Relaxed structures: amorphous Ba0.8Sc0.2O1.1 on 4H-SiC

The learned potential PET-MAD made the insulator by melting and quenching. DFT then relaxed each cell, the stacks only partly.

A periodic stack with two interfaces, and hydrogen caps where the channel is cut (Ba32C120H24O56Sc8Si120), relaxed in r2SCAN:
360
Lattice="9.2284 5.328 0 -9.2284 5.328 0 0 0 52.675" pbc="T T T"
Si -1.47 7.999 -0.002
Si -0.004 0.002 0.547
C 1.537 4.414 0.548
C 3.075 1.777 0.649
C -7.673 4.442 0.635
C -1.542 4.427 0.555
C -4.615 4.453 0.618
C 4.616 4.47 0.608
C 0.028 7.083 0.59
C 3.068 7.118 0.617
C 6.143 7.096 0.589
C -3.076 7.151 0.579
C -0.032 1.786 0.684
C -1.542 9.758 0.668
Si 3.084 1.78 2.512
Si -4.609 4.444 2.496
Si -1.541 4.435 2.462
Si 1.542 4.437 2.46
Si 4.61 4.451 2.486
Si -3.076 7.111 2.482
Si 0.009 7.087 2.482
Si 3.073 7.099 2.489
Si 6.144 7.105 2.477
Si -0.01 1.795 2.57
Si -7.673 4.431 2.56
Si 7.674 4.432 2.571
C -1.538 0.888 3.142
C 1.538 0.888 3.142
C -6.152 3.552 3.142
C -3.076 3.552 3.142
C 0 3.552 3.142
C 3.076 3.552 3.142
C 6.152 3.552 3.142
C -4.614 6.216 3.142
C -1.538 6.216 3.142
C 1.538 6.216 3.142
C 4.614 6.216 3.142
C 0 8.88 3.142
Si -1.538 0.888 5.036
Si 1.538 0.888 5.036
Si -6.152 3.552 5.036
Si -3.076 3.552 5.036
Si 0 3.552 5.036
Si 3.076 3.552 5.036
Si 6.152 3.552 5.036
Si -4.614 6.216 5.036
Si -1.538 6.216 5.036
Si 1.538 6.216 5.036
Si 4.614 6.216 5.036
Si 0 8.88 5.036
C -3.076 1.776 5.666
C 0 1.776 5.666
C 3.076 1.776 5.666
C -7.69 4.44 5.666
C -4.614 4.44 5.666
C -1.538 4.44 5.666
C 1.538 4.44 5.666
C 4.614 4.44 5.666
C 7.69 4.44 5.666
C -3.076 7.104 5.666
C 0 7.104 5.666
C 3.076 7.104 5.666
Si -3.076 1.776 7.554
Si 0 1.776 7.554
Si 3.076 1.776 7.554
Si -7.69 4.44 7.554
Si -4.614 4.44 7.554
Si -1.538 4.44 7.554
Si 1.538 4.44 7.554
Si 4.614 4.44 7.554
Si 7.69 4.44 7.554
Si -3.076 7.104 7.554
Si 0 7.104 7.554
Si 3.076 7.104 7.554
C 0 0 8.178
C -4.614 2.664 8.178
C -1.538 2.664 8.178
C 1.538 2.664 8.178
C 4.614 2.664 8.178
C -6.152 5.328 8.178
C -3.076 5.328 8.178
C 0 5.328 8.178
C 3.076 5.328 8.178
C 6.152 5.328 8.178
C -1.538 7.992 8.178
C 1.538 7.992 8.178
Si 0 0 10.071
Si -4.614 2.664 10.071
Si -1.538 2.664 10.071
Si 1.538 2.664 10.071
Si 4.614 2.664 10.071
Si -6.152 5.328 10.071
Si -3.076 5.328 10.071
Si 0 5.328 10.071
Si 3.076 5.328 10.071
Si 6.152 5.328 10.071
Si -1.538 7.992 10.071
Si 1.538 7.992 10.071
C -3.076 1.776 10.702
C 0 1.776 10.702
C 3.076 1.776 10.702
C -7.69 4.44 10.702
C -4.614 4.44 10.702
C -1.538 4.44 10.702
C 1.538 4.44 10.702
C 4.614 4.44 10.702
C 7.69 4.44 10.702
C -3.076 7.104 10.702
C 0 7.104 10.702
C 3.076 7.104 10.702
H -3.076 1.776 11.772
H 0 1.776 11.772
H 3.076 1.776 11.772
H -7.69 4.44 11.772
H -4.614 4.44 11.772
H -1.538 4.44 11.772
H 1.538 4.44 11.772
H 4.614 4.44 11.772
H 7.69 4.44 11.772
H -3.076 7.104 11.772
H 0 7.104 11.772
H 3.076 7.104 11.772
H -3.076 1.776 15.632
H 0 1.776 15.632
H 3.076 1.776 15.632
H -7.69 4.44 15.632
H -4.614 4.44 15.632
H -1.538 4.44 15.632
H 1.538 4.44 15.632
H 4.614 4.44 15.632
H 7.69 4.44 15.632
H -3.076 7.104 15.632
H 0 7.104 15.632
H 3.076 7.104 15.632
C -3.076 1.776 16.702
C 0 1.776 16.702
C 3.076 1.776 16.702
C -7.69 4.44 16.702
C -4.614 4.44 16.702
C -1.538 4.44 16.702
C 1.538 4.44 16.702
C 4.614 4.44 16.702
C 7.69 4.44 16.702
C -3.076 7.104 16.702
C 0 7.104 16.702
C 3.076 7.104 16.702
Si 0 0 17.333
Si -4.614 2.664 17.333
Si -1.538 2.664 17.333
Si 1.538 2.664 17.333
Si 4.614 2.664 17.333
Si -6.152 5.328 17.333
Si -3.076 5.328 17.333
Si 0 5.328 17.333
Si 3.076 5.328 17.333
Si 6.152 5.328 17.333
Si -1.538 7.992 17.333
Si 1.538 7.992 17.333
C 0 0 19.227
C -4.614 2.664 19.227
C -1.538 2.664 19.227
C 1.538 2.664 19.227
C 4.614 2.664 19.227
C -6.152 5.328 19.227
C -3.076 5.328 19.227
C 0 5.328 19.227
C 3.076 5.328 19.227
C 6.152 5.328 19.227
C -1.538 7.992 19.227
C 1.538 7.992 19.227
Si -3.076 1.776 19.85
Si 0 1.776 19.85
Si 3.076 1.776 19.85
Si -7.69 4.44 19.85
Si -4.614 4.44 19.85
Si -1.538 4.44 19.85
Si 1.538 4.44 19.85
Si 4.614 4.44 19.85
Si 7.69 4.44 19.85
Si -3.076 7.104 19.85
Si 0 7.104 19.85
Si 3.076 7.104 19.85
C -3.076 1.776 21.738
C 0 1.776 21.738
C 3.076 1.776 21.738
C -7.69 4.44 21.738
C -4.614 4.44 21.738
C -1.538 4.44 21.738
C 1.538 4.44 21.738
C 4.614 4.44 21.738
C 7.69 4.44 21.738
C -3.076 7.104 21.738
C 0 7.104 21.738
C 3.076 7.104 21.738
Si -1.538 0.888 22.368
Si 1.538 0.888 22.368
Si -6.152 3.552 22.368
Si -3.076 3.552 22.368
Si 0 3.552 22.368
Si 3.076 3.552 22.368
Si 6.152 3.552 22.368
Si -4.614 6.216 22.368
Si -1.538 6.216 22.368
Si 1.538 6.216 22.368
Si 4.614 6.216 22.368
Si 0 8.88 22.368
C -1.538 0.888 24.262
C 1.538 0.888 24.262
C -6.152 3.552 24.262
C -3.076 3.552 24.262
C 0 3.552 24.262
C 3.076 3.552 24.262
C 6.152 3.552 24.262
C -4.614 6.216 24.262
C -1.538 6.216 24.262
C 1.538 6.216 24.262
C 4.614 6.216 24.262
C 0 8.88 24.262
Si -3.084 1.781 24.822
Si 0.009 1.77 24.816
Si -4.634 4.448 24.932
Si 4.616 4.43 24.869
Si -1.545 4.456 24.881
Si 1.542 4.458 24.877
Si -6.14 7.09 24.88
Si -3.073 7.098 24.923
Si 3.065 7.111 24.922
Si -1.527 9.748 24.874
Si 0 7.095 24.973
Si 1.533 9.757 24.971
C 0.02 1.783 26.737
C -3.07 1.772 26.769
C 4.62 4.422 26.785
C -4.645 4.454 26.805
C -1.561 4.453 26.806
C 1.559 4.456 26.795
C -6.14 7.084 26.793
C -3.069 7.094 26.776
C 3.074 7.098 26.785
C -1.518 9.749 26.767
C -0.001 7.066 26.884
C 1.498 9.767 26.891
Si -1.519 2.679 27.046
Si 1.574 2.676 27.048
Si 6.175 5.293 27.046
Si -4.652 2.692 27.427
Si 3.11 5.343 27.459
Si -3.126 5.351 27.5
Si 9.18 5.35 27.531
Si -4.576 7.954 27.471
Si -1.555 7.963 27.53
Si -6.19 5.311 27.563
Si -0.002 5.276 27.563
Si 1.54 7.966 27.575
O -0.352 0.403 29.038
O 4.713 7.917 28.999
O 0.01 4.928 29.12
O 3.202 5.256 29.058
O -3.13 5.353 29.094
O -4.62 7.912 29.05
O -1.618 8.134 29.096
O -6.198 5.459 29.165
O 1.694 7.882 29.172
Sc 3.332 6.893 30.268
Sc -4.685 6.167 30.429
Ba -2.506 3.149 30.672
Ba 5.928 4.165 30.832
Ba 1.751 3.739 30.966
Ba -0.376 6.885 31.132
O 5.013 6.584 31.345
Ba -8.504 5.329 31.396
O 3.9 2.29 31.646
O 2.135 6.285 31.705
O -3.964 4.912 31.781
O -0.207 2.362 31.871
O -1.155 9.164 32.042
Ba 3.969 6.733 33.636
O -0.9 6.298 33.816
Ba 3.515 2.728 34.2
Ba -3.281 5.152 34.218
O -8.35 5.267 34.324
Ba -0.512 1.982 34.366
Ba -1.086 8.846 34.543
O 1.274 3.748 34.824
O 4.847 4.718 34.872
Sc 0.418 5.539 35.114
O -4.277 3.067 35.532
O -4.867 6.313 35.87
O 1.683 6.831 36.002
Ba -6.731 4.42 36.083
O -0.724 4.918 36.626
Ba 4.036 6.04 36.901
O -1.254 8.806 37.237
O -1.041 1.6 37.413
Ba 1.085 3.126 37.538
Ba -2.771 3.576 37.595
Ba -3.665 7.701 37.643
Sc 8.498 5.127 38.222
Ba -0.105 6.776 38.383
O 3.7 3.876 38.59
O -7.953 5.059 38.605
O -2.494 6.028 39.323
O 4.73 7.381 39.273
O 0.355 3.613 39.907
O 7.328 4.992 39.894
Ba -6.218 3.644 40.176
Ba 4.764 5.106 40.363
Ba 2.156 1.803 40.55
Ba -1.54 2.273 40.764
O 1.088 7.511 40.831
Sc -2.962 5.842 41.24
O -4.933 5.821 41.49
Ba -0.642 9.152 41.742
Ba 0.711 5.179 41.912
O 0.183 0.98 42.22
O -2.014 4.369 42.247
O 2.575 3.346 42.526
O -2.448 7.275 42.601
Ba -4.796 7.382 43.601
Ba 0.989 2.321 44.211
O 0.38 4.787 44.645
Ba -2.102 5.302 44.58
O -4.761 5.552 45.431
Sc 1.301 4.817 46.446
Ba 3.002 8.619 46.457
O 2.294 3.077 46.623
O 2.298 6.334 47.333
Ba -5.298 6.575 47.548
O -0.157 4.74 47.765
O -4.746 3.426 48.362
O -2.865 7.029 48.455
O 1.711 9.655 48.459
Ba 0.139 7.098 48.988
Ba -2.247 4.114 49.178
Ba 4.803 6.182 49.353
Ba 1.792 3.942 49.491
Sc -6.114 3.76 49.866
Ba 0.139 0.2 50.178
Sc -3.095 7.389 50.3
O -0.004 5.308 50.91
O -1.469 2.46 50.96
O -4.676 2.732 51.026
O 4.435 2.756 51.013
O 6.36 5.208 51.001
O -6.236 5.331 51.031
O 3.119 5.434 50.992
O -3.131 5.511 51.037
O -1.379 8.114 51.039
O 1.586 8.181 50.99
O 1.374 2.244 51.101
Si -0.002 5.304 52.53
Si -1.567 2.634 52.56
Si -4.622 2.671 52.648
Si 4.546 2.72 52.647
Si 6.164 5.326 52.595
Si 3.082 5.353 52.607
Si 1.549 7.983 52.613
Si 1.526 2.595 52.665
Si -3.084 5.348 52.661
Si -6.129 5.365 52.653

A periodic stack with two interfaces, and hydrogen caps where the channel is cut (Ba32C120H24O56Sc8Si120), relaxed in r2SCAN:
360
Lattice="9.2284 5.328 0 -9.2284 5.328 0 0 0 51.1027" pbc="T T T"
Si 1.527 7.975 0.061
Si -0.002 10.64 0.408
C 4.632 4.42 0.516
Si -3.069 5.336 0.453
C -0.013 1.786 0.589
C -4.621 4.436 0.626
C -1.517 4.443 0.644
C 1.54 4.427 0.584
C -6.144 7.098 0.585
C -3.075 7.123 0.637
C 3.096 7.103 0.605
C 6.161 7.09 0.584
C -1.549 9.74 0.606
C -7.672 4.436 0.652
C 0.004 7.106 0.676
Si 4.611 4.438 2.439
Si -0.004 1.784 2.523
Si 3.08 1.784 2.468
Si -4.622 4.436 2.543
Si -1.528 4.435 2.547
Si 1.549 4.44 2.472
Si -3.078 7.117 2.543
Si 0.004 7.1 2.522
Si 3.084 7.091 2.489
Si 6.148 7.094 2.47
Si -1.548 9.76 2.529
Si -7.682 4.44 2.555
C -1.538 0.888 3.142
C 1.538 0.888 3.142
C -6.152 3.552 3.142
C -3.076 3.552 3.142
C 0 3.552 3.142
C 3.076 3.552 3.142
C 6.152 3.552 3.142
C -4.614 6.216 3.142
C -1.538 6.216 3.142
C 1.538 6.216 3.142
C 4.614 6.216 3.142
C 0 8.88 3.142
Si -1.538 0.888 5.036
Si 1.538 0.888 5.036
Si -6.152 3.552 5.036
Si -3.076 3.552 5.036
Si 0 3.552 5.036
Si 3.076 3.552 5.036
Si 6.152 3.552 5.036
Si -4.614 6.216 5.036
Si -1.538 6.216 5.036
Si 1.538 6.216 5.036
Si 4.614 6.216 5.036
Si 0 8.88 5.036
C -3.076 1.776 5.666
C 0 1.776 5.666
C 3.076 1.776 5.666
C -7.69 4.44 5.666
C -4.614 4.44 5.666
C -1.538 4.44 5.666
C 1.538 4.44 5.666
C 4.614 4.44 5.666
C 7.69 4.44 5.666
C -3.076 7.104 5.666
C 0 7.104 5.666
C 3.076 7.104 5.666
Si -3.076 1.776 7.554
Si 0 1.776 7.554
Si 3.076 1.776 7.554
Si -7.69 4.44 7.554
Si -4.614 4.44 7.554
Si -1.538 4.44 7.554
Si 1.538 4.44 7.554
Si 4.614 4.44 7.554
Si 7.69 4.44 7.554
Si -3.076 7.104 7.554
Si 0 7.104 7.554
Si 3.076 7.104 7.554
C 0 0 8.178
C -4.614 2.664 8.178
C -1.538 2.664 8.178
C 1.538 2.664 8.178
C 4.614 2.664 8.178
C -6.152 5.328 8.178
C -3.076 5.328 8.178
C 0 5.328 8.178
C 3.076 5.328 8.178
C 6.152 5.328 8.178
C -1.538 7.992 8.178
C 1.538 7.992 8.178
Si 0 0 10.071
Si -4.614 2.664 10.071
Si -1.538 2.664 10.071
Si 1.538 2.664 10.071
Si 4.614 2.664 10.071
Si -6.152 5.328 10.071
Si -3.076 5.328 10.071
Si 0 5.328 10.071
Si 3.076 5.328 10.071
Si 6.152 5.328 10.071
Si -1.538 7.992 10.071
Si 1.538 7.992 10.071
C -3.076 1.776 10.702
C 0 1.776 10.702
C 3.076 1.776 10.702
C -7.69 4.44 10.702
C -4.614 4.44 10.702
C -1.538 4.44 10.702
C 1.538 4.44 10.702
C 4.614 4.44 10.702
C 7.69 4.44 10.702
C -3.076 7.104 10.702
C 0 7.104 10.702
C 3.076 7.104 10.702
H -3.076 1.776 11.772
H 0 1.776 11.772
H 3.076 1.776 11.772
H -7.69 4.44 11.772
H -4.614 4.44 11.772
H -1.538 4.44 11.772
H 1.538 4.44 11.772
H 4.614 4.44 11.772
H 7.69 4.44 11.772
H -3.076 7.104 11.772
H 0 7.104 11.772
H 3.076 7.104 11.772
H -3.076 1.776 15.632
H 0 1.776 15.632
H 3.076 1.776 15.632
H -7.69 4.44 15.632
H -4.614 4.44 15.632
H -1.538 4.44 15.632
H 1.538 4.44 15.632
H 4.614 4.44 15.632
H 7.69 4.44 15.632
H -3.076 7.104 15.632
H 0 7.104 15.632
H 3.076 7.104 15.632
C -3.076 1.776 16.702
C 0 1.776 16.702
C 3.076 1.776 16.702
C -7.69 4.44 16.702
C -4.614 4.44 16.702
C -1.538 4.44 16.702
C 1.538 4.44 16.702
C 4.614 4.44 16.702
C 7.69 4.44 16.702
C -3.076 7.104 16.702
C 0 7.104 16.702
C 3.076 7.104 16.702
Si 0 0 17.333
Si -4.614 2.664 17.333
Si -1.538 2.664 17.333
Si 1.538 2.664 17.333
Si 4.614 2.664 17.333
Si -6.152 5.328 17.333
Si -3.076 5.328 17.333
Si 0 5.328 17.333
Si 3.076 5.328 17.333
Si 6.152 5.328 17.333
Si -1.538 7.992 17.333
Si 1.538 7.992 17.333
C 0 0 19.227
C -4.614 2.664 19.227
C -1.538 2.664 19.227
C 1.538 2.664 19.227
C 4.614 2.664 19.227
C -6.152 5.328 19.227
C -3.076 5.328 19.227
C 0 5.328 19.227
C 3.076 5.328 19.227
C 6.152 5.328 19.227
C -1.538 7.992 19.227
C 1.538 7.992 19.227
Si -3.076 1.776 19.85
Si 0 1.776 19.85
Si 3.076 1.776 19.85
Si -7.69 4.44 19.85
Si -4.614 4.44 19.85
Si -1.538 4.44 19.85
Si 1.538 4.44 19.85
Si 4.614 4.44 19.85
Si 7.69 4.44 19.85
Si -3.076 7.104 19.85
Si 0 7.104 19.85
Si 3.076 7.104 19.85
C -3.076 1.776 21.738
C 0 1.776 21.738
C 3.076 1.776 21.738
C -7.69 4.44 21.738
C -4.614 4.44 21.738
C -1.538 4.44 21.738
C 1.538 4.44 21.738
C 4.614 4.44 21.738
C 7.69 4.44 21.738
C -3.076 7.104 21.738
C 0 7.104 21.738
C 3.076 7.104 21.738
Si -1.538 0.888 22.369
Si 1.538 0.888 22.369
Si -6.152 3.552 22.369
Si -3.076 3.552 22.369
Si 0 3.552 22.369
Si 3.076 3.552 22.369
Si 6.152 3.552 22.369
Si -4.614 6.216 22.369
Si -1.538 6.216 22.369
Si 1.538 6.216 22.369
Si 4.614 6.216 22.369
Si 0 8.88 22.369
C -1.538 0.888 24.262
C 1.538 0.888 24.262
C -6.152 3.552 24.262
C -3.076 3.552 24.262
C 0 3.552 24.262
C 3.076 3.552 24.262
C 6.152 3.552 24.262
C -4.614 6.216 24.262
C -1.538 6.216 24.262
C 1.538 6.216 24.262
C 4.614 6.216 24.262
C 0 8.88 24.262
Si 0.003 1.785 24.854
Si 3.075 1.789 24.914
Si -4.62 4.439 24.869
Si -1.536 4.435 24.861
Si 1.548 4.444 24.92
Si 4.614 4.445 24.935
Si -3.079 7.112 24.882
Si 0 7.1 24.924
Si 6.142 7.098 24.927
Si -1.549 9.757 24.877
Si 1.544 9.762 24.858
Si 3.075 7.099 24.953
C 0.003 1.787 26.761
C 3.064 1.796 26.785
C -1.536 4.425 26.76
C 1.538 4.443 26.793
C 4.639 4.444 26.813
C -4.634 4.452 26.779
C -3.093 7.118 26.807
C -0.024 7.099 26.796
C 6.145 7.104 26.804
C -1.558 9.745 26.805
C 1.538 9.764 26.759
C 3.07 7.128 26.87
Si -3.074 5.327 27.037
Si 9.211 5.321 26.969
Si -1.555 2.645 27.425
Si 0.004 5.332 27.444
Si -6.173 5.367 27.431
Si -4.588 2.688 27.509
Si 1.543 2.68 27.453
Si 4.581 2.682 27.495
Si 3.095 5.318 27.465
Si 6.156 5.347 27.535
Si -1.541 7.961 27.526
Si 1.478 7.991 27.497
O -1.368 2.638 29.005
O -0.098 5.241 29.027
O -6.255 5.319 29.014
O 4.511 2.642 29.108
O 1.464 2.655 29.091
O -4.462 2.876 29.104
O 3.155 5.219 29.072
O 6.312 5.373 29.129
O -1.7 7.955 29.112
O 1.292 8.137 29.083
Ba -8.562 5.388 30.202
Sc 2.867 3.549 30.327
Sc -0.203 3.652 30.459
Ba -4.48 5.618 30.713
Ba 2.988 7.192 30.671
Ba -2.818 1.902 30.924
Ba -0.501 6.784 31.036
Ba 6.015 3.667 31.211
O -1.865 4.425 31.326
O 1.479 4.635 31.337
O -0.338 1.967 31.556
O 3.653 2.478 31.749
O -0.48 9.28 32.108
O -6.525 4.762 32.279
O 4.335 5.559 32.355
O 1.507 7.145 33.026
O -2.918 6.917 33.142
Sc 1.205 9.112 33.12
Sc 2.313 5.3 33.281
Ba -1.766 4.547 33.908
Ba 0.369 1.713 33.959
O 0.809 4.226 34.137
Ba -5.266 6.584 34.059
Ba 5.583 5.739 34.74
Ba -1.312 7.893 34.858
O 0.722 9.685 34.941
O -1.888 2.253 35.141
O 3.139 5.612 35.145
O -4.731 4.81 35.943
Ba 2.777 8.229 36.047
O 6.741 4.069 36.537
Ba 1.288 4.514 36.494
O 1.681 2.031 36.582
O -0.954 5.91 36.581
Ba -0.264 0.3 37.13
Ba -2.859 3.825 37.336
Ba -5.887 6.036 37.947
O 4.424 7.326 37.852
O 1.594 9.482 38.214
Ba 5.14 5.063 38.376
Ba -1.411 7.576 38.404
O -3.367 6.096 39.014
O 7.385 5.624 39.444
Ba 2.919 7.929 39.88
O -2.685 3.427 40.491
Sc -3.765 5.121 40.67
O 0.233 7.556 40.682
O -5.707 4.918 40.88
Sc 6.517 6.739 40.887
O 4.663 5.912 41.024
Ba 0.419 10.118 41.023
Ba -0.634 5.292 41.295
O -2.992 6.11 42.222
O 7.598 6.089 42.371
Ba -3 8.87 42.525
Ba 2.875 5.236 43.076
O 3.814 3.154 43.34
O 0.433 4.639 43.361
O -7.913 5.254 43.479
Ba -5.546 6.006 43.469
Ba 0 2.026 43.985
O -1.943 8.289 44.657
Ba -2.048 5.819 44.752
Ba 0.485 8.668 44.973
O -4.105 5.79 46.331
O 0.648 2.026 46.447
O -0.992 6.089 47.009
O 1.899 7.006 47.024
Ba -2.899 8.739 47.348
O -0.403 9.132 47.254
Ba 1.001 4.345 47.507
Ba -6.16 6.669 47.524
Sc 0.01 7.391 48.127
Ba -0.382 0.823 48.326
Ba -2.908 5.04 48.4
Sc 3.05 7.219 48.555
O 6.38 5.292 49.34
O 1.495 2.551 49.408
O -4.576 2.766 49.427
O -1.561 2.866 49.426
O -6.193 5.172 49.442
O 3.027 5.416 49.386
O -4.503 7.741 49.35
O -0.071 5.504 49.481
O -1.545 7.849 49.471
O 1.497 7.998 49.542
Si 6.167 5.328 50.923
Si -4.617 7.955 50.941
Si -4.577 2.658 51.044
Si -1.579 2.689 51.009
Si 1.561 2.653 51.003
Si -6.157 5.34 51.021
Si 3.08 5.31 51.017
Si 0.022 5.362 51.066
Si -1.511 7.949 51.067
